Relaxed structures from a DFT study of these cases:
- a Si dangling bond (backed by two Si and one O) with As in place of the Si near the interface of HfO2/SiO2 on Si(001)
- a Si dangling bond (backed by two Si and one O) near the interface of HfO2/SiO2 on Si(001)

They can include metastable forms and reference structures, such as a clean host or a free molecule. Learned potentials proposed many of the starting structures, and made any amorphous part.

A periodic cell (AsH3Hf33O130Si121), relaxed in HSE06:
288
Lattice="10.8885 0 0 0 10.8885 0 1.0762 -0.3654 37.9438" pbc="T T T"
O 2.859 2.722 0.164
O 8.323 8.111 0.218
Si 4.036 3.845 0.293
Si 9.467 9.262 0.267
Si 1.599 1.725 0.425
Si 2.008 7.052 0.373
Si 4.106 9.39 0.429
Si 7.204 6.972 0.501
Si 7.511 1.795 0.578
Si 9.178 3.57 0.623
Si 0.246 8.143 1.544
Si 2.83 0.05 1.624
Si 8.486 0.013 1.715
Si 5.675 2.776 1.661
Si 3.029 5.46 1.715
Si 5.635 8.193 1.747
Si 8.307 5.383 1.802
Si 0.104 2.758 1.857
Si 4.273 1.376 2.982
Si 9.787 6.791 2.996
Si 1.53 9.527 3
Si 7.036 9.57 3.047
Si 1.562 4.157 3.067
Si 4.343 6.799 3.127
Si 9.785 1.289 3.193
Si 6.926 4.101 3.161
Si 5.631 0.024 4.382
Si 2.928 2.738 4.373
Si 8.351 2.703 4.435
Si 0.215 5.487 4.438
Si 2.914 8.186 4.382
Si 8.406 8.163 4.364
Si 5.644 5.464 4.533
Si 0.257 10.832 4.492
Si 1.607 1.371 5.782
Si 6.982 1.361 5.777
Si 4.249 4.079 5.798
Si 9.733 4.088 5.77
Si 1.568 6.844 5.778
Si 7.059 6.834 5.799
Si 4.286 9.54 5.759
Si 9.735 9.494 5.79
Si 8.362 -0.007 7.105
Si 0.214 2.724 7.125
Si 5.634 2.728 7.129
Si 2.909 5.471 7.127
Si 5.663 8.188 7.13
Si 2.952 0.017 7.152
Si 8.392 5.447 7.156
Si 0.206 8.158 7.157
Si 4.313 1.378 8.516
Si 9.716 1.355 8.466
Si 1.561 4.113 8.481
Si 6.993 4.081 8.488
Si 4.294 6.808 8.483
Si 9.744 6.806 8.528
Si 1.57 9.53 8.492
Si 7.028 9.545 8.495
Si 11.057 -0.021 9.825
Si 8.341 2.7 9.832
Si 2.954 2.785 9.826
Si 2.952 8.181 9.843
Si 5.693 0.022 9.857
Si 5.644 5.444 9.854
Si 11.099 5.441 9.871
Si 8.368 8.176 9.867
Si 1.562 1.386 11.068
Si 9.677 4.079 11.167
Si 1.587 6.821 11.201
Si 6.988 6.816 11.21
Si 4.353 9.535 11.186
Si 7.025 1.356 11.274
Si 4.31 4.102 11.268
Si 9.704 9.534 11.26
Si 2.967 0.086 12.388
Si 11.04 2.657 12.416
Si 8.335 5.444 12.547
Si 5.676 2.727 12.644
Si 2.958 5.52 12.598
Si 5.68 8.18 12.617
Si 11.113 8.166 12.566
Si 8.329 -0.038 12.683
Si 1.488 4.062 13.688
Si 1.671 9.605 13.732
Si 4.273 1.317 13.915
Si 9.779 1.327 13.918
Si 9.747 6.768 13.895
Si 7.017 4.117 14.01
Si 4.257 6.919 14.039
Si 7.012 9.47 14.134
Si 2.609 2.535 15.039
Si 0.56 0.187 15.143
Si 8.749 2.994 15.172
As 11.108 5.337 15.242
Si 3.287 8.779 15.204
Si 5.103 10.4 15.215
Si 5.861 5.763 15.295
Si 8.264 7.826 15.437
O 1.563 1.399 15.571
O 9.84 4.099 15.688
O 7.069 6.764 15.737
O 3.029 3.348 16.38
O 8.18 2.21 16.493
O 11.214 10.259 16.547
H 5.38 -0.062 16.616
O 5.132 5.404 16.705
O 2.504 8.669 16.672
O 8.931 8.087 16.924
Si 1.298 9.376 17.519
Si 2.582 3.398 17.933
O 6.473 3.545 17.89
Si 7.866 2.726 17.991
O 10.049 5.932 17.994
O 1.067 3.998 18.073
Si 5.318 4.648 18.11
Si 9.803 7.519 18.18
O 11.237 8.264 18.206
O 2.663 1.914 18.542
O 9.219 3.491 18.491
O 3.827 4.214 18.606
Si 10.499 4.507 18.638
O 1.973 10.277 18.68
O 7.469 1.506 18.95
O 5.942 5.57 19.286
Si 2.065 0.78 19.506
O 9.027 7.771 19.612
O 11.45 1.281 19.881
O 6.665 10.091 19.969
Si 7.533 0.561 20.243
O 10.713 4.743 20.211
O 9.126 0.272 20.444
Si 6.374 5.2 20.804
O 2.932 0.62 20.852
Si 10.39 1.047 21.049
O 7.814 4.549 21.093
Si 9.197 8.003 21.212
Hf 5.993 8.814 21.292
O 5.268 4.18 21.438
O 6.366 6.675 21.497
O 7.069 1.226 21.63
O 10.354 8.962 21.613
O 3.244 5.785 21.671
Hf 9.709 4.48 21.821
O 10.032 2.429 21.893
O 4.149 8.253 21.88
O 7.849 8.571 22.027
O 9.312 6.59 22.058
O 2.842 3.176 22.174
Si 3.879 4.395 22.198
O 1.555 7.729 22.151
O 11.046 0.298 22.33
Si 3.014 7.214 22.372
O 5.415 10.277 22.574
Hf 3.13 1.062 22.767
O 11.271 4.825 23.149
Hf 0.696 9.258 23.127
Hf 7.574 6.653 23.317
O 2.593 9.986 23.277
Hf 6.575 0.87 23.52
O 4.884 1.956 23.569
O 1.581 1.842 23.72
O 6.465 5.031 23.828
Hf 10.434 1.566 23.945
O 3.835 4.626 23.851
O 8.849 4.887 23.943
O 8.402 2.007 24
O 3.346 7.236 24.044
O 5.877 7.629 24.042
Hf 4.441 9.218 24.124
Hf 1.838 3.852 24.177
Hf 10.419 6.055 24.727
O 11.457 7.851 24.66
O 10.637 10.636 24.732
O 8.721 7.458 24.778
O 6.217 10.177 24.891
Hf 7.495 3.63 25.015
Hf 5.038 5.941 24.991
O 3.709 0.351 25.07
O 11 3.083 25.259
O 6.569 1.7 25.523
O 1.37 5.506 25.455
Hf 4.532 2.209 25.704
O 2.709 3.028 25.892
O 5.58 4.029 25.933
Hf 2.152 7.337 26.01
O 3.705 8.795 26.024
O 6.692 6.29 26.332
O 3.749 6.047 26.509
O 8.608 9.786 26.518
O 9.781 6.017 26.604
Hf 6.826 -0.224 26.751
Hf 8.298 7.599 26.779
Hf 10.527 10.449 26.787
O 1.456 0.792 26.86
O 7.98 3.773 26.912
O 1.279 9.141 26.873
Hf 3.019 10.49 26.912
O 9.928 1.475 27.047
Hf 0.933 2.73 27.16
O 4.688 0.921 27.348
O 6.503 8.847 27.563
Hf 6.506 4.937 27.898
O 9.972 7.95 28.019
O 1.937 6.919 28.066
O 7.256 1.159 28.181
O 10.382 3.933 28.203
O 2.237 3.803 28.321
Hf 8.869 2.517 28.381
O 4.905 3.701 28.473
Hf 3.375 5.487 28.493
O 8.022 6.191 28.546
Hf 9.954 5.877 28.744
O 5.213 6.419 28.847
O 2.772 9.733 28.875
O 10.62 10.345 28.868
Hf 0.829 8.528 28.975
Hf 5.591 1.898 29.203
O 0.919 1.886 29.363
O 7.294 3.483 29.412
Hf 5.766 8.356 29.392
O 5.4 10.506 29.652
O 3.725 1.526 29.901
O 11.062 6.954 30.111
Hf 2.353 2.99 30.204
O 9.263 1.884 30.268
O 2.891 5.123 30.377
O 7.374 8.234 30.38
Hf 3.604 10.385 30.526
Hf 10.889 0.501 30.582
O 9.542 4.657 30.766
O 4.415 8.504 30.901
O 0.904 9.373 30.882
O 5.854 2.504 31.248
Hf 7.926 3.255 31.401
O 1.94 0.861 31.608
O 1.066 3.701 31.67
Si 7.715 8.424 31.945
Si 10.586 4.508 31.978
O 3.514 3.405 32.062
O 7.074 4.933 32.098
Hf 11.163 7.878 32.14
O 9.175 7.862 32.196
O 9.881 0.11 32.278
O 2.404 7.228 32.26
O 7.469 9.967 32.33
Si 4.828 2.609 32.516
Hf 2.52 5.203 32.461
O 7.822 1.722 32.637
O 11.246 5.828 32.616
O 3.209 9.854 32.702
O 6.515 7.603 32.764
Si 8.416 0.262 32.931
O 4.244 1.132 32.881
Si 2.737 0.486 32.997
O 4.737 5.969 32.954
Hf 4.061 7.97 32.963
O 9.787 3.604 33.096
Si 6.385 5.954 33.105
O 5.427 3.311 33.858
O 11.184 8.718 33.937
O 1.919 0.79 34.318
O 2.444 5.225 34.421
O 7.191 5.853 34.519
O 8.271 0.08 34.553
Si 9.993 3.444 34.753
O 3.422 7.638 34.82
O 11.515 2.888 35.105
O 3.488 2.526 35.347
O 8.802 2.511 35.273
O 9.631 4.912 35.309
O 9.264 7.462 35.259
Si 5.112 2.789 35.385
Si 2.452 6.474 35.442
Si 10.756 8.14 35.371
O 6.207 1.573 35.523
Si 1.957 1.951 35.459
Si 8.484 6.064 35.489
Si 7.819 1.25 35.568
O 11.835 6.997 35.736
O 5.435 3.787 36.634
O 10.801 9.217 36.617
O 1.872 1.253 36.918
O 2.876 5.907 36.906
O 7.859 6.004 36.985
O 8.152 0.795 37.072
H 10.731 3.624 37.235
H 5.83 9.597 37.163
O 4.096 7.896 37.902

A periodic cell (AsH3Hf33O130Si121, charge -1, net moment 1 μB), relaxed in HSE06:
288
Lattice="10.8885 0 0 0 10.8885 0 1.0762 -0.3654 37.9438" pbc="T T T"
O 2.9 2.746 0.174
O 8.366 8.134 0.223
Si 4.077 3.871 0.294
Si 9.509 9.288 0.262
Si 1.641 1.749 0.443
Si 2.055 7.082 0.371
Si 4.154 9.418 0.447
Si 7.245 6.998 0.512
Si 7.554 1.822 0.584
Si 9.226 3.602 0.636
Si 2.881 0.081 1.647
Si 0.297 8.18 1.551
Si 8.54 0.046 1.722
Si 5.725 2.813 1.674
Si 3.079 5.495 1.72
Si 8.359 5.417 1.82
Si 5.687 8.226 1.768
Si 0.154 2.794 1.876
Si 4.328 1.413 3.003
Si 9.843 6.831 3.013
Si 1.581 9.56 3.022
Si 1.618 4.196 3.086
Si 4.393 6.831 3.144
Si 7.092 9.608 3.067
Si 9.835 1.323 3.212
Si 6.98 4.136 3.182
Si 5.694 0.067 4.409
Si 2.989 2.781 4.398
Si 2.972 8.224 4.409
Si 8.467 8.206 4.389
Si 0.315 -0.014 4.516
Si 8.41 2.744 4.464
Si 0.281 5.536 4.461
Si 5.703 5.505 4.557
Si 1.669 1.414 5.81
Si 7.043 1.404 5.814
Si 4.312 4.122 5.829
Si 9.802 4.136 5.795
Si 1.633 6.89 5.818
Si 7.12 6.878 5.826
Si 9.796 9.538 5.822
Si 4.348 9.582 5.787
Si 8.432 0.041 7.146
Si 3.021 0.065 7.185
Si 0.288 2.779 7.157
Si 5.7 2.777 7.171
Si 2.984 5.517 7.169
Si 8.465 5.5 7.186
Si 0.273 8.214 7.199
Si 5.731 8.237 7.165
Si 9.789 1.417 8.501
Si 7.075 4.133 8.521
Si 1.64 4.159 8.53
Si 4.374 6.855 8.529
Si 1.638 9.592 8.538
Si 7.098 9.591 8.539
Si 4.378 1.426 8.561
Si 9.814 6.86 8.571
Si 5.771 0.081 9.902
Si 11.138 0.067 9.875
Si 3.038 2.839 9.892
Si 8.419 2.758 9.879
Si 0.282 5.49 9.914
Si 5.75 5.502 9.901
Si 3.018 8.228 9.881
Si 8.447 8.236 9.923
Si 1.624 1.474 11.157
Si 9.751 4.136 11.227
Si 1.656 6.867 11.246
Si 4.425 9.586 11.213
Si 7.106 1.419 11.328
Si 4.436 4.152 11.316
Si 7.096 6.859 11.286
Si 9.779 9.626 11.299
Si 3.049 0.141 12.424
Si 11.101 2.756 12.532
Si 3.051 5.551 12.616
Si 5.753 8.233 12.643
Si 11.168 8.232 12.585
Si 5.808 2.798 12.737
Si 8.45 5.489 12.656
Si 8.414 0.052 12.753
Si 1.75 9.639 13.743
Si 1.572 4.171 13.788
Si 4.36 1.369 13.946
Si 9.845 1.421 14.044
Si 9.872 6.841 13.986
Si 4.335 6.957 14.049
Si 7.184 4.154 14.163
Si 7.071 9.532 14.154
Si 2.681 2.566 15.07
Si 0.635 0.204 15.16
As 0.774 5.883 15.186
Si 3.349 8.798 15.222
Si 5.92 5.808 15.338
Si 5.157 10.438 15.25
Si 8.817 2.951 15.51
Si 8.305 7.898 15.463
O 1.658 1.4 15.581
O 7.107 6.839 15.773
O 3.113 3.328 16.427
O 9.856 3.828 16.389
O 7.918 2.009 16.521
O 11.268 10.251 16.544
H 5.435 -0.037 16.653
O 5.128 5.473 16.722
O 2.566 8.678 16.686
O 8.933 8.233 16.941
Si 1.325 9.341 17.518
O 6.068 3.311 17.781
O 9.896 5.932 17.775
Si 2.466 3.41 17.921
O 0.937 3.892 17.917
Si 7.504 2.582 17.984
Si 10.173 4.318 18.089
Si 5.15 4.599 18.074
Si 9.796 7.489 18.119
O 11.26 8.203 18.165
O 8.736 3.47 18.537
O 2.64 1.942 18.582
O 3.632 4.349 18.61
O 1.979 10.253 18.685
O 7.132 1.387 18.983
O 5.965 5.394 19.235
Si 2.042 0.769 19.492
O 9.05 7.697 19.579
O 11.411 1.226 19.845
O 10.45 4.582 19.803
O 6.619 9.947 19.996
Si 7.441 0.451 20.234
O 9.06 0.266 20.302
Si 6.315 5.12 20.778
O 2.89 0.594 20.854
Si 10.312 1.012 20.974
O 7.753 4.569 21.229
Si 9.193 7.935 21.17
Hf 5.938 8.721 21.34
O 5.202 4.105 21.405
O 6.245 6.606 21.443
Hf 9.758 4.454 21.525
O 10.304 8.945 21.574
O 7.065 1.082 21.663
O 3.188 5.746 21.656
O 9.964 2.399 21.814
O 4.057 8.225 21.86
O 9.364 6.523 22.021
O 7.825 8.433 21.993
O 2.79 3.137 22.161
Si 3.828 4.355 22.176
O 1.474 7.676 22.154
O 10.927 0.266 22.284
Si 2.94 7.174 22.356
O 5.332 10.238 22.584
Hf 3.1 1.016 22.758
O 11.217 4.744 23.037
Hf 11.516 9.244 23.103
Hf 7.554 6.512 23.213
O 2.527 9.95 23.271
Hf 6.519 0.805 23.537
O 4.85 1.929 23.565
O 1.525 1.788 23.675
O 3.784 4.59 23.828
O 6.392 4.957 23.804
Hf 10.365 1.558 23.867
O 5.83 7.568 23.948
O 8.339 1.958 23.989
O 8.789 4.845 23.977
O 3.285 7.201 24.028
Hf 1.777 3.808 24.111
Hf 4.384 9.162 24.109
Hf 10.368 6.015 24.622
O 11.386 7.843 24.636
O 8.644 7.401 24.694
O 10.587 10.638 24.702
O 6.166 10.109 24.896
Hf 7.461 3.595 24.979
Hf 4.996 5.912 24.956
O 3.672 0.316 25.055
O 10.956 3.049 25.218
O 1.316 5.478 25.36
O 6.52 1.643 25.532
Hf 4.488 2.19 25.688
O 2.656 2.996 25.852
O 5.537 4 25.933
Hf 2.083 7.301 25.968
O 3.65 8.751 26.009
O 6.635 6.277 26.302
O 3.69 6.013 26.476
O 9.761 6.016 26.534
O 8.571 9.761 26.475
Hf 6.793 -0.248 26.738
Hf 8.266 7.563 26.694
Hf 10.488 10.432 26.748
O 1.236 9.123 26.845
O 1.421 0.77 26.85
O 7.936 3.746 26.89
Hf 2.982 10.461 26.885
O 9.897 1.457 27.042
Hf 0.896 2.709 27.111
O 4.633 0.908 27.343
O 6.471 8.825 27.551
Hf 6.467 4.914 27.863
O 1.859 6.873 28.026
O 9.937 7.939 27.969
O 7.221 1.137 28.176
O 10.35 3.922 28.167
O 2.204 3.78 28.293
Hf 8.833 2.507 28.357
O 4.866 3.685 28.474
Hf 3.332 5.471 28.46
O 8.001 6.165 28.495
Hf 9.936 5.88 28.673
O 5.173 6.405 28.821
O 10.584 10.328 28.848
Hf 11.676 8.518 28.942
O 2.74 9.696 28.851
Hf 5.556 1.878 29.188
O 0.894 1.873 29.364
O 7.261 3.472 29.397
Hf 5.746 8.334 29.374
O 5.36 10.482 29.636
O 3.696 1.504 29.904
O 11.009 6.955 30.084
O 9.231 1.865 30.247
Hf 2.332 2.98 30.183
O 2.85 5.118 30.354
O 7.351 8.226 30.377
Hf 3.56 10.357 30.505
Hf 10.861 0.49 30.559
O 9.524 4.62 30.77
O 4.393 8.484 30.889
O 0.896 9.362 30.858
O 5.838 2.484 31.24
Hf 7.905 3.246 31.376
O 1.918 0.844 31.613
O 1.061 3.685 31.667
Si 7.702 8.426 31.937
O 3.513 3.41 32.045
Si 10.576 4.487 31.973
O 7.071 4.925 32.105
Hf 11.15 7.868 32.114
O 2.395 7.219 32.249
O 9.164 7.87 32.191
O 9.871 0.104 32.271
O 7.457 9.969 32.332
Hf 2.507 5.195 32.445
Si 4.817 2.604 32.51
O 7.821 1.728 32.637
O 11.238 5.819 32.59
O 3.206 9.849 32.696
O 6.511 7.601 32.766
Si 8.409 0.266 32.929
O 4.227 1.138 32.895
Hf 4.056 7.962 32.944
Si 2.726 0.48 32.994
O 4.74 5.965 32.957
O 9.807 3.597 33.117
Si 6.387 5.952 33.109
O 5.426 3.306 33.851
O 11.191 8.703 33.92
O 1.928 0.788 34.331
O 2.442 5.234 34.413
O 7.201 5.858 34.525
O 8.275 0.089 34.556
Si 10.011 3.449 34.766
O 3.423 7.649 34.809
O 11.531 2.888 35.129
O 8.82 2.516 35.288
O 9.642 4.917 35.323
O 9.275 7.47 35.261
O 3.503 2.532 35.36
Si 5.126 2.796 35.384
Si 2.461 6.483 35.435
Si 10.77 8.144 35.362
O 6.224 1.583 35.533
Si 1.975 1.949 35.472
Si 8.496 6.071 35.496
Si 7.835 1.257 35.578
O 11.844 7 35.74
O 5.458 3.802 36.627
O 10.826 9.229 36.605
O 1.906 1.26 36.939
O 2.907 5.939 36.904
O 7.883 6.027 37
O 8.175 0.811 37.085
H 5.88 9.63 37.184
H 10.782 3.662 37.252
O 4.151 7.923 37.905

A periodic cell (AsH3Hf33O130Si121, charge -2), relaxed in HSE06:
288
Lattice="10.8885 0 0 0 10.8885 0 1.0762 -0.3654 37.9438" pbc="T T T"
O 2.908 2.751 0.157
O 8.375 8.139 0.203
Si 4.084 3.877 0.295
Si 9.515 9.296 0.261
Si 1.651 1.756 0.448
Si 2.063 7.092 0.376
Si 4.162 9.424 0.449
Si 7.253 7.007 0.515
Si 7.56 1.829 0.591
Si 9.233 3.609 0.639
Si 2.891 0.088 1.65
Si 0.305 8.193 1.551
Si 8.548 0.052 1.725
Si 5.732 2.823 1.677
Si 3.09 5.503 1.72
Si 8.369 5.427 1.821
Si 5.697 8.235 1.77
Si 0.164 2.805 1.878
Si 4.337 1.422 3.007
Si 9.852 6.844 3.014
Si 1.589 9.57 3.026
Si 1.631 4.206 3.088
Si 4.404 6.839 3.147
Si 7.102 9.616 3.071
Si 9.846 1.332 3.213
Si 6.989 4.146 3.184
Si 5.705 0.078 4.412
Si 2.999 2.791 4.404
Si 2.983 8.233 4.41
Si 8.476 8.216 4.395
Si 0.325 -0.003 4.521
Si 8.422 2.755 4.467
Si 0.296 5.552 4.457
Si 5.714 5.515 4.562
Si 1.679 1.424 5.818
Si 7.055 1.415 5.818
Si 4.323 4.132 5.836
Si 9.82 4.154 5.79
Si 1.646 6.902 5.824
Si 7.131 6.888 5.833
Si 9.807 9.549 5.828
Si 4.358 9.592 5.789
Si 3.031 0.073 7.191
Si 8.442 0.054 7.151
Si 0.3 2.8 7.157
Si 5.713 2.787 7.177
Si 2.995 5.528 7.178
Si 8.486 5.512 7.185
Si 0.285 8.227 7.207
Si 5.738 8.248 7.17
Si 9.801 1.44 8.495
Si 7.098 4.146 8.516
Si 1.652 4.172 8.54
Si 4.384 6.866 8.54
Si 7.108 9.6 8.542
Si 4.387 1.436 8.566
Si 9.829 6.87 8.579
Si 1.649 9.604 8.55
Si 5.778 0.086 9.906
Si 11.149 0.101 9.867
Si 8.433 2.772 9.884
Si 3.058 2.855 9.899
Si 0.297 5.505 9.926
Si 5.78 5.514 9.893
Si 3.014 8.224 9.899
Si 8.463 8.254 9.925
Si 1.635 1.498 11.166
Si 9.765 4.147 11.238
Si 4.43 9.587 11.217
Si 7.114 1.427 11.328
Si 4.466 4.175 11.305
Si 1.656 6.87 11.288
Si 7.12 6.869 11.288
Si 9.799 9.66 11.283
Si 3.047 0.143 12.424
Si 11.126 2.785 12.557
Si 3.05 5.531 12.631
Si 5.763 8.229 12.643
Si 11.142 8.238 12.595
Si 8.42 0.057 12.743
Si 5.812 2.804 12.726
Si 8.475 5.509 12.67
Si 1.745 9.63 13.734
Si 1.569 4.222 13.829
Si 4.356 1.379 13.939
Si 9.853 1.423 14.037
Si 9.91 6.845 14.007
Si 4.331 6.95 14.037
Si 7.194 4.158 14.153
Si 7.077 9.535 14.15
Si 2.664 2.57 15.06
As 0.929 6.069 15.073
Si 0.642 0.201 15.152
Si 3.348 8.787 15.201
Si 5.152 10.44 15.234
Si 5.924 5.812 15.323
Si 8.81 2.938 15.505
Si 8.31 7.884 15.451
O 1.66 1.393 15.601
O 7.1 6.841 15.79
O 3.126 3.303 16.432
O 9.839 3.784 16.418
O 7.897 2.005 16.52
O 11.267 10.242 16.539
H 5.442 -0.027 16.634
O 5.133 5.454 16.709
O 2.588 8.693 16.688
O 8.931 8.22 16.944
Si 1.326 9.329 17.501
O 6.058 3.295 17.814
O 9.874 5.907 17.801
Si 2.463 3.4 17.91
O 0.931 3.86 17.936
Si 7.5 2.572 17.984
Si 10.169 4.294 18.062
Si 5.139 4.59 18.059
Si 9.805 7.47 18.1
O 11.267 8.187 18.159
O 2.652 1.937 18.594
O 8.728 3.45 18.57
O 3.624 4.347 18.609
O 1.963 10.24 18.69
O 7.133 1.367 18.98
O 5.952 5.394 19.228
Si 2.037 0.76 19.478
O 9.072 7.687 19.583
O 11.409 1.227 19.844
O 10.453 4.564 19.81
O 6.621 9.935 19.999
Si 7.441 0.44 20.229
O 9.059 0.25 20.316
Si 6.287 5.12 20.767
O 2.878 0.582 20.853
Si 10.313 1.006 20.969
Si 9.198 7.917 21.167
O 7.732 4.622 21.273
Hf 5.927 8.706 21.325
O 5.188 4.091 21.401
O 6.184 6.597 21.448
Hf 9.754 4.443 21.511
O 10.274 8.953 21.608
O 7.061 1.074 21.66
O 3.176 5.742 21.659
O 9.952 2.387 21.818
O 4.042 8.228 21.882
O 9.389 6.516 22.04
O 7.807 8.387 21.975
O 2.775 3.132 22.161
Si 3.815 4.347 22.17
O 1.46 7.673 22.158
O 10.944 0.269 22.281
Si 2.926 7.168 22.358
O 5.337 10.221 22.581
Hf 3.085 1.009 22.745
O 11.21 4.729 23.034
Hf 11.509 9.245 23.107
Hf 7.541 6.473 23.176
O 2.523 9.947 23.279
Hf 6.511 0.795 23.527
O 4.839 1.916 23.558
O 1.522 1.784 23.684
O 3.777 4.579 23.826
O 6.379 4.934 23.812
Hf 10.36 1.557 23.857
O 8.332 1.944 23.993
O 8.78 4.825 23.982
O 3.269 7.188 24.032
O 5.82 7.545 23.952
Hf 1.77 3.801 24.11
Hf 4.381 9.145 24.099
Hf 10.356 6.013 24.596
O 11.372 7.844 24.64
O 8.619 7.377 24.675
O 10.578 10.637 24.701
O 6.16 10.098 24.893
Hf 7.455 3.581 24.98
Hf 4.988 5.901 24.956
O 3.667 0.311 25.065
O 10.948 3.038 25.22
O 1.3 5.475 25.353
O 6.508 1.634 25.529
Hf 4.477 2.181 25.681
O 2.648 2.993 25.857
O 5.529 3.99 25.947
Hf 2.071 7.294 25.963
O 3.64 8.742 26.005
O 6.621 6.272 26.31
O 3.677 6.003 26.476
O 9.752 6.015 26.519
O 8.564 9.75 26.467
Hf 6.79 -0.251 26.729
Hf 8.259 7.549 26.673
Hf 10.481 10.423 26.744
O 1.231 9.119 26.845
O 1.414 0.762 26.853
O 7.929 3.739 26.893
Hf 2.978 10.454 26.881
O 9.889 1.447 27.046
Hf 0.89 2.702 27.108
O 4.623 0.911 27.348
O 6.454 8.831 27.55
Hf 6.459 4.907 27.865
O 1.847 6.865 28.024
O 9.934 7.936 27.957
O 7.214 1.132 28.174
O 10.344 3.917 28.162
O 2.195 3.777 28.294
Hf 8.826 2.502 28.357
O 4.856 3.687 28.49
Hf 3.325 5.467 28.459
O 7.998 6.157 28.491
Hf 9.933 5.879 28.657
O 5.165 6.405 28.822
O 10.577 10.322 28.848
Hf 11.67 8.514 28.938
O 2.737 9.688 28.851
Hf 5.547 1.871 29.188
O 0.889 1.869 29.368
O 7.255 3.466 29.398
Hf 5.738 8.335 29.371
O 5.353 10.484 29.644
O 3.687 1.5 29.906
O 10.998 6.952 30.079
O 9.225 1.858 30.246
Hf 2.327 2.979 30.183
O 2.84 5.118 30.355
O 7.345 8.229 30.374
Hf 3.55 10.354 30.507
Hf 10.855 0.485 30.558
O 9.52 4.611 30.77
O 4.388 8.483 30.888
O 0.893 9.357 30.856
O 5.833 2.479 31.241
Hf 7.9 3.243 31.375
O 1.911 0.838 31.616
O 1.057 3.679 31.669
Si 7.698 8.425 31.935
O 3.51 3.409 32.044
Si 10.572 4.481 31.973
O 7.067 4.923 32.103
Hf 11.146 7.864 32.113
O 2.391 7.216 32.247
O 9.159 7.867 32.185
O 9.866 0.101 32.272
O 7.454 9.966 32.335
Hf 2.502 5.191 32.448
Si 4.813 2.601 32.511
O 7.818 1.725 32.634
O 11.234 5.815 32.586
O 3.201 9.846 32.696
O 6.507 7.599 32.763
Si 8.406 0.264 32.932
O 4.221 1.135 32.893
Hf 4.053 7.959 32.944
Si 2.72 0.477 32.997
O 4.738 5.963 32.958
O 9.804 3.594 33.119
Si 6.386 5.95 33.111
O 5.425 3.303 33.849
O 11.187 8.703 33.914
O 1.926 0.786 34.335
O 2.441 5.237 34.414
O 7.201 5.859 34.523
O 8.272 0.09 34.558
Si 10.011 3.449 34.77
O 3.419 7.651 34.805
O 11.531 2.887 35.124
O 8.816 2.517 35.284
O 9.641 4.92 35.319
O 9.273 7.472 35.251
O 3.501 2.534 35.35
Si 5.125 2.798 35.387
Si 2.459 6.485 35.439
Si 10.767 8.149 35.361
O 6.222 1.583 35.53
Si 1.976 1.949 35.477
Si 8.496 6.074 35.499
Si 7.834 1.258 35.584
O 11.839 7 35.731
O 5.462 3.809 36.621
O 10.83 9.236 36.596
O 1.911 1.262 36.941
O 2.907 5.948 36.904
O 7.885 6.033 37
O 8.178 0.816 37.087
H 10.781 3.663 37.248
H 5.886 9.635 37.184
O 4.162 7.928 37.896
